Relaxed crystal structures

Nb5Ge (Cmmm), relaxed in r2SCAN:
{"group": "Cmmm", "cell": {"a": 4.426, "b": 13.623, "c": 3.475}, "sites": [["Nb", "2a", 0, 0, 0], ["Nb", "4i", 0, 0.3334, 0], ["Nb", "4j", 0, 0.1601, 0.5], ["Ge", "2c", 0.5, 0, 0.5]]}

Nb5Se (Cmmm), no spin, relaxed in r2SCAN:
{"group": "Cmmm", "cell": {"a": 4.485, "b": 13.772, "c": 3.401}, "sites": [["Nb", "2a", 0, 0, 0], ["Nb", "4i", 0, 0.3326, 0], ["Nb", "4j", 0, 0.1632, 0.5], ["Se", "2c", 0.5, 0, 0.5]]}

Nb5Ge (Cmmm), relaxed in BEEF-vdW:
{"group": "Cmmm", "cell": {"a": 4.454, "b": 13.687, "c": 3.48}, "sites": [["Nb", "2a", 0, 0, 0], ["Nb", "4i", 0, 0.333, 0], ["Nb", "4j", 0, 0.1607, 0.5], ["Ge", "2c", 0.5, 0, 0.5]]}
